Relaxed point defects in Rh6CdIn5 (Cmmm)

Each is one defect in a periodic cell, named by the atoms that it adds and removes. Nearby atoms may have rearranged, and its site needn't be the most stable one. Unless it was free, the lattice is the bulk crystal's, which may come from another functional.

One In vacancy (Cd4In19Rh24), relaxed in r2SCAN:
47
Lattice="6.7853 6.7885 0 2.2618 -6.7885 6.4026 4.5235 -13.577 0" pbc="T T T"
In 6.787 -9.014 0.001
Cd 4.528 -6.793 0.005
In 6.785 -4.565 0.001
Cd 6.782 0.002 0.002
In 6.782 4.57 0.004
In 4.524 -11.355 0.102
Rh 6.821 -11.289 1.578
Rh 4.523 -9.064 1.582
Rh 9.034 -9.066 1.624
Rh 11.308 -6.818 1.615
Rh 4.514 -4.498 1.609
Rh 9.012 -4.491 1.579
Rh 2.266 -2.297 1.611
Rh 6.788 -2.286 1.617
Rh 4.518 -0.005 1.647
Rh 9.044 0.006 1.641
Rh 6.796 2.295 1.608
Rh 6.799 -6.804 1.655
In 6.712 -13.498 3.201
In 9.05 -11.311 3.201
In 6.711 -9.126 3.201
In 11.309 -9.045 3.201
In 4.524 -6.8 3.201
In 9.115 -6.708 3.201
In 2.262 -4.527 3.201
In 6.783 -4.528 3.201
In 4.513 -2.257 3.201
In 9.126 -2.331 3.201
In 6.794 -0.006 3.201
Rh 6.799 -6.804 4.748
Rh 6.79 -15.874 4.791
Rh 9.041 -13.582 4.756
Rh 6.821 -11.289 4.825
Rh 11.319 -11.282 4.795
Rh 4.523 -9.064 4.82
Rh 9.034 -9.066 4.778
Rh 11.308 -6.818 4.788
Rh 4.514 -4.498 4.794
Rh 9.012 -4.491 4.824
Rh 6.788 -2.286 4.786
Rh 9.044 0.006 4.761
In 4.524 -11.355 6.301
Cd 11.306 -13.575 6.401
In 6.787 -9.014 6.402
In 11.305 -9.007 6.399
Cd 4.528 -6.793 6.398
In 6.785 -4.565 6.402
